Relaxed point defects in RbGaSe2 (I4/mcm)

Each is one defect in a periodic cell, named by the atoms that it adds and removes. Nearby atoms may have rearranged, and its site needn't be the most stable one. Unless it was free, the lattice is the bulk crystal's, which may come from another functional.

Se in place of one Rb atom (Ga12Rb11Se25, charge -2, atomic moments summing to 0.7 μB), relaxed in r2SCAN:
48
Lattice="4.1535 4.1535 9.8909 -4.1535 -4.1535 9.8909 8.3071 -8.3071 0" pbc="T T T"
Rb 4.143 -4.13 1.685
Se 2.988 -1.274 3.231
Se 5.204 -6.642 3.661
Rb 8.264 -8.21 4.157
Rb 4.085 -3.915 5.005
Ga 3.998 -8.136 5.093
Se 6.96 -5.339 6.399
Se 2.922 1.159 6.47
Se 5.232 -9.551 6.636
Se 1.319 -2.991 6.621
Se 5.519 -1.293 6.649
Se 2.73 -6.898 6.756
Rb -0.164 -0.229 7.834
Ga 8.344 -4.246 8.087
Ga 4.16 0.005 8.246
Ga 4.056 -8.23 8.305
Ga 0.087 -4.198 8.327
Rb 4.259 -4.126 8.273
Se 9.671 -5.95 8.94
Se 5.465 -6.975 9.85
Se 1.395 -5.458 9.944
Se 7.245 -3.019 9.918
Se -1.101 -2.823 9.939
Se 2.902 -1.293 9.909
Se 2.846 -9.474 9.975
Se 5.43 1.207 9.959
Se 10.534 -4.915 11.343
Rb 8.453 -7.976 11.447
Ga 4.182 -8.192 11.53
Ga 0.136 -4.125 11.557
Rb 4.278 -4.118 11.553
Ga 4.162 -0.052 11.628
Ga 8.485 -3.939 11.815
Se 5.533 -9.386 13.136
Se 2.877 -6.9 13.143
Se 1.388 -2.846 13.195
Se 5.516 -1.369 13.218
Se 7.035 -5.298 13.289
Se 2.913 1.046 13.42
Ga 4.171 -8.188 14.766
Ga 0.116 -4.202 14.799
Rb 4.14 -4.125 14.884
Ga 4.195 -0.224 14.957
Rb -0.006 -0.038 15.017
Se 5.424 -6.945 16.431
Se 2.887 -1.37 16.68
Rb 4.14 -4.238 18.205
Rb 8.371 -8.224 18.674

Se in place of one Ga atom (Ga11Rb12Se25, charge +1), relaxed in r2SCAN:
48
Lattice="4.1535 4.1535 9.8909 -4.1535 -4.1535 9.8909 8.3071 -8.3071 0" pbc="T T T"
Rb 4.121 -4.141 1.653
Rb 0.018 -0.034 1.652
Se 5.438 -7.029 3.292
Se 2.88 -1.275 3.284
Rb 4.102 -4.185 4.954
Rb -0.029 -0.062 4.955
Ga 8.302 -4.162 5.107
Se 5.438 -9.603 6.56
Se 2.865 -7.018 6.56
Se 1.272 -2.889 6.588
Se 5.434 -1.284 6.558
Se 2.875 1.282 6.559
Se 7.014 -5.451 6.677
Ga 4.169 -8.294 8.118
Ga 0.001 -4.155 8.243
Rb 4.121 -4.075 8.233
Rb 0.079 -0.038 8.235
Ga 4.155 -0.001 8.222
Ga 8.305 -4.157 8.305
Se 5.47 -6.99 9.738
Se 2.879 -9.582 9.782
Se 1.283 -5.441 9.889
Se 9.594 -5.441 9.92
Se -1.281 -2.868 9.889
Se 7.026 -2.864 9.919
Se 2.885 -1.27 9.88
Se 5.425 1.268 9.88
Se 4.178 -8.292 11.539
Ga 0.001 -4.155 11.528
Ga 8.308 -4.154 11.547
Rb 4.138 -4.122 11.539
Rb 0.036 -0.012 11.541
Ga 4.155 -0.001 11.535
Se 7.019 -5.44 13.176
Se 1.276 -2.881 13.174
Se 5.431 -1.284 13.178
Se 2.876 1.279 13.177
Se 5.451 -9.625 13.379
Se 2.851 -7.011 13.368
Ga 0.001 -4.154 14.816
Ga 8.302 -4.16 14.801
Rb 4.178 -4.105 14.843
Rb 0.05 0.023 14.844
Ga 4.154 -0.003 14.824
Se 2.883 -1.27 16.48
Se 5.441 -7.02 16.563
Rb 4.082 -4.12 18.127
Rb 0.034 -0.073 18.127

Rb in place of one Se atom (Ga12Rb13Se23, charge +1), loosely relaxed in r2SCAN:
48
Lattice="4.1535 4.1535 9.8909 -4.1535 -4.1535 9.8909 8.3071 -8.3071 0" pbc="T T T"
Rb 4.009 -4.058 1.567
Rb 0.091 -0.151 1.569
Se 5.498 -6.961 3.147
Se 2.9 -1.248 3.261
Rb 4.048 -4.142 4.908
Rb -0.002 -0.117 4.914
Ga 4.148 -0.004 4.944
Ga 8.234 -4.229 5.063
Se 2.827 -6.976 6.345
Se 5.461 -9.619 6.36
Se 1.291 -2.868 6.571
Se 5.462 -1.266 6.559
Se 2.893 1.316 6.56
Se 6.948 -5.506 6.666
Ga 4.618 -7.813 8.012
Ga 8.284 -4.176 8.199
Ga 0.027 -4.126 8.231
Rb 4.113 -4.103 8.168
Rb 0.05 -0.039 8.173
Ga 4.23 0.076 8.161
Se 9.584 -5.459 9.814
Se 7.008 -2.868 9.813
Se 2.957 -1.2 9.803
Se 5.498 1.338 9.798
Se 1.336 -5.387 9.888
Se -1.227 -2.809 9.892
Se 2.908 -9.552 9.957
Rb 5.298 -7.21 11.08
Ga 8.369 -4.089 11.381
Ga 0.034 -4.12 11.529
Rb 4.072 -3.839 11.518
Rb 0.334 -0.084 11.524
Ga 4.236 0.074 11.476
Ga 3.088 -9.374 12.249
Se 7.11 -5.348 13.046
Se 5.445 -1.245 13.142
Se 2.923 1.289 13.144
Se 1.291 -2.869 13.208
Se 5.247 -9.789 13.326
Se 2.693 -7.208 13.315
Rb 8.266 -8.318 14.798
Rb 4.135 -4.202 14.795
Ga 8.296 -4.154 14.807
Ga 4.163 0.001 14.82
Se 5.406 -7.061 16.448
Se 2.899 -1.253 16.484
Rb 8.32 -8.119 18.094
Rb 4.34 -4.144 18.089

Rb in place of one Se atom (Ga12Rb13Se23, charge +3), loosely relaxed in r2SCAN:
48
Lattice="4.1535 4.1535 9.8909 -4.1535 -4.1535 9.8909 8.3071 -8.3071 0" pbc="T T T"
Rb 4.006 -4.072 1.637
Rb 0.079 -0.147 1.636
Se 5.504 -6.961 3.206
Se 2.897 -1.251 3.288
Ga 4.204 -8.257 4.857
Rb 4.147 -4.12 4.931
Rb 0.032 -0.01 4.935
Ga 4.155 0 4.95
Se 5.407 -9.628 6.557
Se 2.844 -7.046 6.56
Se 7.07 -5.382 6.634
Se 1.285 -2.877 6.558
Se 5.463 -1.256 6.576
Se 2.902 1.312 6.576
Ga 3.484 -8.976 7.727
Ga 0.023 -4.13 8.237
Rb 4.027 -3.876 8.186
Rb 0.282 -0.133 8.185
Ga 4.222 0.067 8.213
Ga 8.337 -4.122 8.287
Se 2.737 -9.718 9.889
Rb 5.712 -6.763 9.856
Se 9.525 -5.501 9.89
Se 1.332 -5.404 9.888
Se 6.969 -2.923 9.89
Se -1.246 -2.816 9.889
Se 2.963 -1.192 9.888
Se 5.476 1.32 9.888
Ga 0.024 -4.13 11.54
Ga 8.333 -4.126 11.497
Rb 4.029 -3.883 11.591
Rb 0.276 -0.13 11.593
Ga 4.221 0.067 11.562
Ga 3.513 -8.947 12.029
Se 7.063 -5.392 13.144
Se 5.414 -9.623 13.22
Se 2.848 -7.039 13.217
Se 1.284 -2.878 13.22
Se 5.459 -1.254 13.201
Se 2.905 1.309 13.201
Rb 4.147 -4.116 14.847
Rb 0.035 -0.01 14.844
Ga 4.154 0 14.831
Ga 4.208 -8.252 14.916
Se 2.895 -1.253 16.49
Se 5.507 -6.957 16.575
Rb 4.005 -4.069 18.142
Rb 0.08 -0.15 18.143

Rb in place of one Se atom (Ga12Rb13Se23, charge -1), relaxed in r2SCAN:
48
Lattice="4.1535 4.1535 9.8909 -4.1535 -4.1535 9.8909 8.3071 -8.3071 0" pbc="T T T"
Rb 8.279 -8.184 1.645
Rb 4.303 -4.176 1.642
Se 5.436 -7.029 3.316
Se 2.843 -1.314 3.294
Rb 8.21 -8.346 4.924
Rb 4.139 -4.239 4.916
Ga 8.269 -4.195 4.932
Ga 4.094 -0.06 4.983
Se 5.418 -9.737 6.375
Se 2.758 -7.024 6.392
Se 1.225 -2.926 6.548
Se 5.41 -1.306 6.621
Se 2.848 1.254 6.623
Se 7.007 -5.435 6.707
Ga -0.034 -4.191 8.223
Rb 3.961 -4.084 8.162
Ga 8.373 -4.078 8.214
Rb 0.032 -0.175 8.172
Ga 4.189 0.035 8.246
Ga 4.349 -8.155 8.298
Se 2.858 -9.621 9.89
Rb 6.313 -6.11 9.888
Se 1.273 -5.432 9.889
Se 9.597 -5.441 9.885
Se -1.277 -2.888 9.889
Se 7.03 -2.832 9.886
Se 2.886 -1.25 9.889
Se 5.462 1.304 9.889
Ga 4.36 -8.169 11.47
Ga 4.188 0.035 11.532
Ga -0.035 -4.191 11.555
Rb 3.965 -4.081 11.615
Ga 8.373 -4.08 11.557
Rb 0.031 -0.174 11.605
Se 7.007 -5.434 13.068
Se 1.225 -2.926 13.229
Se 5.411 -1.305 13.157
Se 2.847 1.254 13.156
Se 5.422 -9.745 13.408
Se 2.765 -7.03 13.373
Ga 8.267 -4.193 14.843
Ga 4.094 -0.061 14.795
Rb 8.212 -8.345 14.854
Rb 4.131 -4.245 14.86
Se 5.439 -7.028 16.456
Se 2.843 -1.314 16.484
Rb 8.28 -8.177 18.132
Rb 4.308 -4.175 18.133

Rb in place of one Se atom (Ga12Rb13Se23, charge -3), relaxed in r2SCAN:
48
Lattice="4.1535 4.1535 9.8909 -4.1535 -4.1535 9.8909 8.3071 -8.3071 0" pbc="T T T"
Rb 8.014 -8.176 1.648
Rb 4.296 -4.453 1.639
Se 2.819 -1.337 3.231
Se 5.593 -6.901 3.767
Rb 4.146 -4.159 4.931
Ga 8.251 -4.224 4.903
Rb -0.003 -0.056 4.944
Ga 4.086 -0.066 4.947
Ga 4.137 -8.343 5.012
Se 5.448 -9.747 6.491
Se 2.738 -7.009 6.477
Se 7 -5.458 6.642
Se 1.223 -2.935 6.581
Se 5.388 -1.318 6.586
Se 2.843 1.236 6.599
Ga -0.049 -4.203 8.245
Rb 3.974 -4.208 8.152
Ga 8.339 -4.09 8.179
Rb -0.058 -0.149 8.168
Ga 4.167 0.003 8.228
Ga 4.439 -8.034 8.305
Se 6.777 -2.7 9.434
Se 9.694 -5.629 9.514
Se 2.935 -9.536 9.862
Se 1.249 -5.46 9.898
Se -1.306 -2.902 9.893
Se 2.865 -1.278 9.889
Se 5.436 1.282 9.891
Rb 6.472 -5.924 10.063
Ga 4.424 -8.118 11.463
Ga -0.051 -4.198 11.545
Ga 4.168 0.012 11.529
Rb 4.033 -4.07 11.603
Ga 8.484 -3.896 11.611
Rb 0.05 -0.088 11.603
Se 1.228 -2.913 13.169
Se 5.401 -1.311 13.179
Se 2.852 1.238 13.182
Se 2.757 -7.035 13.311
Se 6.974 -5.514 13.34
Se 5.435 -9.763 13.353
Ga 4.096 -0.067 14.824
Rb 8.191 -8.344 14.872
Rb 4.141 -4.287 14.863
Se 5.426 -7.045 16.402
Se 2.836 -1.329 16.495
Rb 8.246 -8.168 18.137
Rb 4.321 -4.197 18.127

Rb in place of one Se atom (Ga12Rb13Se23, charge +2, atomic moments summing to 0.7 μB), relaxed in r2SCAN:
48
Lattice="4.1535 4.1535 9.8909 -4.1535 -4.1535 9.8909 8.3071 -8.3071 0" pbc="T T T"
Rb 4.056 -4.025 1.635
Rb 0.124 -0.101 1.636
Se 5.542 -6.921 3.262
Se 2.936 -1.214 3.289
Ga 4.207 -8.254 4.888
Ga 0.04 -4.114 4.941
Rb 4.149 -4.129 4.953
Rb 0.021 -0.009 4.956
Se 5.377 -9.646 6.524
Se 2.828 -7.078 6.53
Se 1.326 -2.833 6.572
Se 5.484 -1.227 6.583
Se 2.931 1.332 6.582
Se 7.1 -5.355 6.703
Ga 3.196 -9.264 7.528
Ga 0.064 -4.089 8.236
Rb 4.135 -3.899 8.204
Rb 0.258 -0.021 8.203
Ga 4.237 0.082 8.22
Ga 8.389 -4.07 8.301
Rb 5.109 -7.359 9.815
Se 2.713 -9.746 9.89
Se 1.368 -5.364 9.888
Se 9.623 -5.413 9.891
Se -1.206 -2.781 9.888
Se 7.054 -2.827 9.892
Se 2.97 -1.184 9.889
Se 5.496 1.337 9.889
Ga 0.064 -4.09 11.541
Ga 8.393 -4.067 11.485
Rb 4.137 -3.916 11.573
Rb 0.241 -0.019 11.574
Ga 4.237 0.081 11.556
Ga 3.215 -9.246 12.237
Se 7.106 -5.349 13.085
Se 1.326 -2.833 13.204
Se 5.481 -1.228 13.194
Se 2.93 1.33 13.193
Se 5.378 -9.647 13.261
Se 2.827 -7.077 13.255
Ga 0.041 -4.113 14.836
Rb 4.152 -4.125 14.825
Rb 0.025 -0.005 14.822
Ga 4.2 -8.262 14.893
Se 5.538 -6.925 16.519
Se 2.935 -1.214 16.489
Rb 4.053 -4.026 18.143
Rb 0.124 -0.104 18.143

Rb in place of one Se atom (Ga12Rb13Se23, charge -2, atomic moments summing to 0.7 μB), relaxed in r2SCAN:
48
Lattice="4.1535 4.1535 9.8909 -4.1535 -4.1535 9.8909 8.3071 -8.3071 0" pbc="T T T"
Rb 8.173 -8.181 1.641
Rb 4.296 -4.289 1.635
Se 2.831 -1.33 3.263
Se 5.509 -6.963 3.513
Rb 8.253 -8.357 4.934
Rb 4.144 -4.195 4.924
Ga 8.262 -4.211 4.909
Ga 4.085 -0.068 4.982
Se 5.43 -9.732 6.429
Se 2.75 -7.015 6.429
Se 1.224 -2.929 6.571
Se 5.407 -1.317 6.627
Se 2.839 1.252 6.629
Se 7.005 -5.445 6.668
Ga -0.044 -4.199 8.236
Rb 3.978 -4.138 8.16
Ga 8.365 -4.081 8.194
Rb -0.008 -0.154 8.172
Ga 4.172 0.018 8.245
Ga 4.386 -8.091 8.306
Se 9.649 -5.526 9.71
Se 6.915 -2.769 9.674
Se 2.897 -9.578 9.876
Se 1.262 -5.448 9.892
Se -1.295 -2.896 9.89
Se 2.869 -1.269 9.893
Se 5.446 1.293 9.893
Rb 6.39 -6.027 9.962
Ga 4.398 -8.149 11.465
Ga 4.173 0.022 11.53
Ga -0.045 -4.198 11.551
Rb 3.996 -4.077 11.608
Ga 8.425 -4.006 11.576
Rb 0.039 -0.139 11.606
Se 6.997 -5.464 13.194
Se 1.219 -2.925 13.203
Se 5.401 -1.304 13.17
Se 2.849 1.241 13.174
Se 2.764 -7.034 13.336
Se 5.434 -9.76 13.382
Ga 4.095 -0.065 14.818
Rb 8.202 -8.336 14.86
Rb 4.136 -4.267 14.857
Ga 8.279 -4.185 14.867
Se 5.431 -7.036 16.418
Se 2.833 -1.324 16.494
Rb 8.255 -8.174 18.129
Rb 4.311 -4.193 18.125

Ga in place of one Se atom (Ga13Rb12Se23, charge +1), relaxed in r2SCAN:
48
Lattice="4.1535 4.1535 9.8909 -4.1535 -4.1535 9.8909 8.3071 -8.3071 0" pbc="T T T"
Rb 4.174 -4.129 1.643
Rb 0.023 0.021 1.642
Se 5.417 -7.045 3.21
Se 2.892 -1.257 3.28
Rb 4.114 -4.183 4.938
Rb -0.037 -0.04 4.938
Ga 4.15 -0.003 4.955
Ga 8.258 -4.2 5.13
Se 5.412 -9.659 6.377
Se 2.805 -7.037 6.378
Se 1.287 -2.87 6.573
Se 5.437 -1.27 6.599
Se 2.888 1.288 6.599
Se 6.963 -5.492 6.714
Ga 4.208 -8.25 7.851
Ga 0.027 -4.127 8.235
Rb 4.111 -4.037 8.214
Rb 0.114 -0.039 8.214
Ga 4.193 0.04 8.243
Ga 8.281 -4.177 8.292
Se 3.118 -9.338 9.891
Ga 5.095 -7.36 9.897
Se 9.58 -5.467 9.891
Se 1.323 -5.402 9.892
Se 6.998 -2.871 9.891
Se -1.24 -2.826 9.891
Se 2.913 -1.235 9.891
Se 5.466 1.311 9.891
Ga 8.281 -4.176 11.49
Ga 0.027 -4.127 11.548
Ga 4.193 0.039 11.539
Rb 4.111 -4.037 11.568
Rb 0.113 -0.04 11.569
Ga 4.185 -8.275 11.927
Se 6.963 -5.491 13.066
Se 1.286 -2.87 13.21
Se 5.436 -1.271 13.183
Se 2.888 1.287 13.184
Se 5.41 -9.663 13.403
Se 2.803 -7.042 13.402
Ga 8.257 -4.199 14.65
Rb 4.115 -4.186 14.844
Rb -0.038 -0.039 14.844
Ga 4.15 -0.003 14.828
Se 2.892 -1.257 16.504
Se 5.416 -7.046 16.572
Rb 8.332 -8.28 18.14
Rb 4.18 -4.128 18.139

Ga in place of one Se atom (Ga13Rb12Se23, charge +3), relaxed in r2SCAN:
48
Lattice="4.1535 4.1535 9.8909 -4.1535 -4.1535 9.8909 8.3071 -8.3071 0" pbc="T T T"
Rb 0.169 -0.193 1.643
Rb 3.982 -4.026 1.657
Se 5.666 -6.858 3.183
Se 2.957 -1.244 3.318
Ga 4.353 -8.214 4.925
Ga 0.062 -4.105 4.93
Rb 4.193 -4.079 4.958
Rb 0.117 -0.055 4.967
Se 5.472 -9.7 6.519
Se 2.921 -7.093 6.612
Se 7.223 -5.225 6.621
Se 1.353 -2.851 6.59
Se 5.485 -1.234 6.583
Se 2.904 1.302 6.589
Ga 3.371 -9.262 7.53
Ga 0.067 -4.114 8.192
Rb 4.245 -3.931 8.226
Rb 0.056 0.029 8.24
Ga 4.162 0.007 8.232
Ga 8.449 -4.036 8.329
Se 2.67 -9.557 9.892
Ga 3.658 -6.976 9.875
Se 1.365 -5.431 9.89
Se 9.68 -5.391 9.894
Se -1.176 -2.89 9.892
Se 7.121 -2.776 9.894
Se 2.873 -1.238 9.892
Se 5.438 1.256 9.892
Ga 8.448 -4.037 11.459
Rb 0.055 0.029 11.543
Ga 0.067 -4.114 11.591
Rb 4.244 -3.938 11.556
Ga 4.162 0.007 11.551
Ga 3.378 -9.252 12.247
Se 2.921 -7.089 13.175
Se 7.221 -5.227 13.166
Se 1.355 -2.85 13.192
Se 5.485 -1.237 13.198
Se 2.903 1.303 13.193
Se 5.474 -9.699 13.263
Ga 0.062 -4.105 14.85
Rb 4.193 -4.076 14.825
Rb 0.117 -0.056 14.815
Ga 4.35 -8.216 14.856
Se 2.958 -1.242 16.463
Se 5.665 -6.859 16.6
Rb 3.981 -4.026 18.125
Rb 0.169 -0.195 18.14

Ga in place of one Se atom (Ga13Rb12Se23, charge -1), relaxed in r2SCAN:
48
Lattice="4.1535 4.1535 9.8909 -4.1535 -4.1535 9.8909 8.3071 -8.3071 0" pbc="T T T"
Rb 8.258 -8.245 1.638
Rb 4.314 -4.154 1.644
Se 5.409 -7.085 3.258
Se 2.896 -1.285 3.29
Rb 8.254 -8.345 4.937
Rb 4.176 -4.231 4.933
Ga 8.293 -4.232 4.972
Ga 4.133 0.011 4.953
Se 5.465 -9.761 6.409
Se 2.916 -7.089 6.524
Se 6.962 -5.454 6.649
Se 1.26 -2.862 6.576
Se 5.449 -1.222 6.597
Se 2.849 1.282 6.604
Ga 4.452 -8.315 8.217
Rb 8.232 -8.347 8.217
Ga 0.011 -4.149 8.235
Rb 4.113 -3.956 8.194
Ga 4.181 0.069 8.241
Ga 8.247 -4.164 8.256
Se 2.963 -9.554 9.887
Ga 5.323 -6.627 9.887
Se 9.494 -5.497 9.888
Se 1.33 -5.386 9.889
Se -1.278 -2.883 9.889
Se 7.055 -2.794 9.888
Se 2.866 -1.176 9.888
Se 5.473 1.324 9.889
Ga 8.248 -4.163 11.519
Ga 0.011 -4.15 11.542
Ga 4.181 0.069 11.536
Ga 4.45 -8.312 11.558
Rb 8.232 -8.346 11.559
Rb 4.113 -3.958 11.581
Se 6.961 -5.456 13.125
Se 1.26 -2.861 13.2
Se 5.45 -1.223 13.179
Se 2.849 1.281 13.172
Se 2.914 -7.087 13.251
Se 5.466 -9.76 13.365
Rb 8.253 -8.345 14.838
Rb 4.176 -4.23 14.842
Ga 8.292 -4.233 14.802
Ga 4.133 0.012 14.823
Se 5.408 -7.086 16.517
Se 2.897 -1.284 16.487
Rb 8.259 -8.246 18.138
Rb 4.314 -4.154 18.134

Ga in place of one Se atom (Ga13Rb12Se23, charge -3), loosely relaxed in r2SCAN:
48
Lattice="4.1535 4.1535 9.8909 -4.1535 -4.1535 9.8909 8.3071 -8.3071 0" pbc="T T T"
Rb 8.275 -8.161 1.657
Rb 4.318 -4.163 1.655
Se 5.387 -7.073 3.263
Se 2.828 -1.312 3.357
Rb 4.143 -4.238 4.947
Ga 8.247 -4.206 4.939
Rb 8.22 -8.304 4.952
Ga 4.127 -0.026 4.973
Se 5.418 -9.675 6.444
Se 2.773 -7.015 6.426
Se 1.245 -2.902 6.565
Se 5.425 -1.287 6.624
Se 2.878 1.281 6.626
Se 6.986 -5.466 6.658
Ga -0.053 -4.178 8.235
Rb 4.112 -4.219 8.223
Rb -0.023 -0.054 8.219
Ga 8.271 -4.188 8.266
Ga 4.18 0.023 8.255
Ga 4.359 -8.1 8.417
Se 2.846 -9.623 9.891
Ga 5.804 -6.741 9.891
Se 1.278 -5.419 9.89
Se 9.623 -5.417 9.891
Se -1.315 -2.868 9.89
Se 7.053 -2.824 9.888
Se 2.899 -1.268 9.892
Se 5.468 1.305 9.892
Ga 4.358 -8.101 11.362
Ga -0.055 -4.179 11.55
Ga 8.269 -4.186 11.512
Ga 4.18 0.023 11.529
Rb 4.111 -4.218 11.559
Rb -0.024 -0.056 11.562
Se 6.986 -5.467 13.122
Se 1.244 -2.904 13.222
Se 5.424 -1.286 13.161
Se 2.878 1.28 13.16
Se 5.422 -9.677 13.336
Se 2.775 -7.014 13.355
Rb 8.221 -8.306 14.83
Rb 4.141 -4.237 14.835
Ga 8.247 -4.201 14.838
Ga 4.128 -0.026 14.813
Se 2.83 -1.31 16.432
Se 5.385 -7.073 16.513
Rb 8.275 -8.159 18.125
Rb 4.32 -4.162 18.128

Ga in place of one Se atom (Ga13Rb12Se23, charge +2, atomic moments summing to 0.7 μB), relaxed in r2SCAN:
48
Lattice="4.1535 4.1535 9.8909 -4.1535 -4.1535 9.8909 8.3071 -8.3071 0" pbc="T T T"
Rb 0.156 -0.126 1.647
Rb 4.045 -4.049 1.657
Se 5.628 -6.876 3.248
Se 2.951 -1.248 3.321
Ga 4.318 -8.22 4.878
Ga 0.059 -4.111 4.926
Rb 4.199 -4.098 4.964
Rb 0.088 -0.04 4.972
Se 5.468 -9.687 6.446
Se 2.919 -7.048 6.537
Se 1.343 -2.857 6.593
Se 5.487 -1.236 6.594
Se 2.911 1.303 6.6
Se 7.171 -5.278 6.667
Ga 3.349 -9.24 7.477
Ga 0.066 -4.134 8.201
Rb 4.239 -3.964 8.229
Rb 0.042 0.032 8.239
Ga 4.179 0.02 8.239
Ga 8.439 -4.033 8.305
Se 2.845 -9.525 9.89
Ga 3.751 -7.04 9.87
Se 1.366 -5.442 9.889
Se 9.687 -5.369 9.893
Se -1.173 -2.885 9.891
Se 7.122 -2.767 9.892
Se 2.887 -1.233 9.891
Se 5.46 1.277 9.892
Ga 8.44 -4.031 11.481
Rb 0.041 0.032 11.544
Ga 4.179 0.02 11.543
Ga 0.066 -4.134 11.58
Rb 4.237 -3.973 11.553
Ga 3.349 -9.229 12.302
Se 7.172 -5.276 13.119
Se 1.343 -2.857 13.188
Se 5.486 -1.237 13.187
Se 2.912 1.303 13.182
Se 5.465 -9.684 13.336
Se 2.917 -7.045 13.254
Rb 4.2 -4.096 14.819
Rb 0.088 -0.041 14.811
Ga 4.314 -8.22 14.906
Ga 0.059 -4.11 14.855
Se 5.628 -6.877 16.537
Se 2.951 -1.248 16.461
Rb 4.043 -4.051 18.126
Rb 0.156 -0.13 18.135

Ga in place of one Se atom (Ga13Rb12Se23, charge -2, atomic moments summing to 0.5 μB), relaxed in r2SCAN:
48
Lattice="4.1535 4.1535 9.8909 -4.1535 -4.1535 9.8909 8.3071 -8.3071 0" pbc="T T T"
Rb 8.273 -8.176 1.646
Rb 4.298 -4.186 1.647
Se 5.399 -7.07 3.271
Se 2.86 -1.285 3.294
Rb 8.237 -8.309 4.942
Rb 4.155 -4.225 4.939
Ga 8.268 -4.193 4.936
Ga 4.14 -0.015 4.951
Se 5.435 -9.674 6.462
Se 2.8 -7.019 6.466
Se 7 -5.454 6.639
Se 1.264 -2.889 6.584
Se 5.424 -1.275 6.605
Se 2.884 1.274 6.605
Rb 8.289 -8.324 8.219
Ga -0.012 -4.165 8.236
Rb 4.135 -4.166 8.218
Ga 4.175 0.022 8.25
Ga 4.344 -8.126 8.329
Ga 8.281 -4.179 8.259
Se 2.89 -9.575 9.887
Ga 5.745 -6.709 9.888
Se 1.274 -5.424 9.888
Se 9.622 -5.42 9.887
Se -1.271 -2.877 9.888
Se 7.054 -2.827 9.887
Se 2.886 -1.262 9.889
Se 5.462 1.301 9.887
Ga 4.344 -8.126 11.445
Ga -0.011 -4.164 11.541
Ga 8.281 -4.179 11.514
Ga 4.176 0.023 11.526
Rb 8.288 -8.324 11.557
Rb 4.135 -4.166 11.558
Se 7.001 -5.453 13.136
Se 1.264 -2.89 13.194
Se 5.423 -1.275 13.171
Se 2.884 1.274 13.171
Se 5.434 -9.673 13.314
Se 2.801 -7.02 13.31
Rb 8.237 -8.309 14.834
Rb 4.155 -4.225 14.837
Ga 8.268 -4.193 14.842
Ga 4.141 -0.014 14.826
Se 5.4 -7.068 16.504
Se 2.861 -1.285 16.481
Rb 8.273 -8.176 18.129
Rb 4.297 -4.186 18.129

Ga in place of one Rb atom (Ga13Rb11Se24, charge +2), loosely relaxed in r2SCAN:
48
Lattice="4.1535 4.1535 9.8909 -4.1535 -4.1535 9.8909 8.3071 -8.3071 0" pbc="T T T"
Rb 4.069 -4.263 1.614
Se 2.779 -1.011 3.108
Se 5.293 -7.01 3.277
Rb 8.01 -8.383 4.636
Rb 4.014 -4.243 4.919
Ga 7.996 -4.015 5.155
Se 5.345 -1.351 6.479
Se 5.351 -9.561 6.592
Se 2.762 -7.013 6.598
Se 6.893 -5.488 6.614
Se 1.178 -2.94 6.565
Se 2.865 1.3 6.573
Rb 8.313 -8.286 8.1
Ga 0.143 -4.47 8.05
Ga 4.066 -8.294 8.198
Rb 4.131 -4.126 8.217
Ga 4.116 -0.058 8.222
Ga 8.229 -4.246 8.304
Se 5.395 -7.035 9.834
Se 1.372 -5.6 9.815
Se 2.81 -1.334 9.848
Se 2.801 -9.577 9.857
Se 9.516 -5.483 9.908
Se 6.963 -2.916 9.879
Se -1.108 -2.813 9.943
Se 5.417 1.147 9.876
Ga 4.055 -8.263 11.385
Ga 0.428 -4.17 11.423
Rb 8.331 -8.168 11.534
Rb 4.263 -4.173 11.523
Ga 8.25 -4.195 11.544
Ga 4.094 -0.07 11.513
Ga -2.066 -3.082 12.068
Se 5.383 -9.533 13.094
Se 2.839 -7.079 13.162
Se 6.973 -5.471 13.204
Se 1.361 -2.849 13.18
Se 5.384 -1.333 13.179
Se 2.808 1.187 13.158
Rb 4.186 -4.198 14.823
Ga 8.21 -4.137 14.83
Ga 4.046 -0.089 14.779
Ga 0.035 -4.04 14.874
Rb 8.273 -8.22 15.011
Se 5.353 -7.109 16.521
Se 2.787 -1.392 16.485
Rb 4.036 -4.309 18.097
Rb -0.028 -0.067 18.614

Ga in place of one Rb atom (Ga13Rb11Se24, charge +1, atomic moments summing to 0.6 μB), relaxed in r2SCAN:
48
Lattice="4.1535 4.1535 9.8909 -4.1535 -4.1535 9.8909 8.3071 -8.3071 0" pbc="T T T"
Rb 4.105 -4.21 1.63
Se 2.802 -1.039 3.137
Se 5.319 -7.027 3.286
Rb 8.05 -8.403 4.709
Rb 4.05 -4.212 4.926
Ga 8.17 -4.167 5.009
Se 5.35 -1.31 6.496
Se 5.361 -9.586 6.611
Se 2.796 -7.031 6.615
Se 6.938 -5.493 6.568
Se 1.202 -2.916 6.566
Se 2.846 1.308 6.578
Rb 8.309 -8.282 8.128
Ga 4.09 -8.309 8.238
Ga 0.043 -4.301 8.154
Rb 4.14 -4.133 8.221
Ga 4.122 -0.028 8.212
Ga 8.237 -4.244 8.262
Se 2.861 -9.605 9.911
Se 5.41 -7.031 9.86
Se 1.323 -5.491 9.857
Se 9.506 -5.492 9.9
Se 6.986 -2.91 9.87
Se -1.134 -2.794 9.922
Se 2.841 -1.305 9.856
Se 5.429 1.19 9.87
Ga 4.107 -8.268 11.468
Rb 8.342 -8.23 11.547
Rb 4.228 -4.165 11.528
Ga 8.263 -4.192 11.539
Ga 0.281 -4.099 11.497
Ga 4.125 -0.037 11.519
Ga -2.745 -3.401 11.765
Se 5.478 -9.567 13.097
Se 2.859 -7.069 13.184
Se 6.988 -5.469 13.203
Se 1.373 -2.837 13.21
Se 5.404 -1.32 13.179
Se 2.833 1.207 13.163
Rb 4.182 -4.204 14.835
Ga 8.233 -4.152 14.843
Ga -0.002 -4.039 14.843
Ga 4.078 -0.07 14.8
Rb 8.318 -8.255 14.972
Se 5.381 -7.136 16.486
Se 2.826 -1.351 16.505
Rb 4.098 -4.278 18.116
Rb 8.221 -8.386 18.49
